Relaxed crystal structures

YSc(BO3)2 (R-3), relaxed in r2SCAN:
{"group": "R-3", "cell": {"a": 4.868, "c": 15.937}, "sites": [["Y", "3a", 0, 0, 0], ["Sc", "3b", 0, 0, 0.5], ["B", "6c", 0, 0, 0.2449], ["O", "18f", 0.0195, 0.292, 0.2463]]}

Sr2YTaO6 (P21/c), relaxed in r2SCAN:
{"group": "P2_1/c", "cell": {"a": 5.808, "b": 5.884, "c": 10.071, "beta": 125.02}, "sites": [["Sr", "4e", 0.258, 0.0363, 0.7496], ["Y", "2a", 0, 0, 0], ["Ta", "2d", 0.5, 0, 0.5], ["O", "4e", 0.1846, 0.0238, 0.2655], ["O", "4e", 0.2677, 0.6973, 0.0411], ["O", "4e", 0.3503, 0.226, 0.0448]]}

NaBaYWO6 (F-43m), relaxed in r2SCAN:
{"group": "F-43m", "cell": {"a": 8.301}, "sites": [["Na", "4a", 0, 0, 0], ["Ba", "4b", 0.5, 0.5, 0.5], ["Y", "4c", 0.25, 0.25, 0.25], ["W", "4d", 0.75, 0.75, 0.75], ["O", "24g", 0.5185, 0.25, 0.25]]}

Y2O3 (C2/m), relaxed in r2SCAN:
{"group": "C2/m", "cell": {"a": 13.954, "b": 3.49, "c": 8.616, "beta": 100.21}, "sites": [["Y", "4i", 0.1354, 0, 0.4875], ["Y", "4i", 0.1905, 0, 0.137], ["Y", "4i", 0.4671, 0, 0.1866], ["O", "2a", 0, 0, 0], ["O", "4i", 0.0291, 0, 0.6569], ["O", "4i", 0.2933, 0, 0.3767], ["O", "4i", 0.3254, 0, 0.0303], ["O", "4i", 0.3724, 0, 0.7177]]}

YBO3 (Cmcm), relaxed in r2SCAN:
{"group": "Cmcm", "cell": {"a": 11.344, "b": 6.54, "c": 8.823}, "sites": [["Y", "4a", 0, 0, 0], ["Y", "8e", 0.3296, 0, 0], ["B", "4c", 0, 0.4239, 0.25], ["B", "8g", 0.1206, 0.7863, 0.25], ["O", "4c", 0, 0.882, 0.25], ["O", "8f", 0, 0.3155, 0.1066], ["O", "8g", 0.1086, 0.5567, 0.25], ["O", "16h", 0.1751, 0.1586, 0.6085]]}
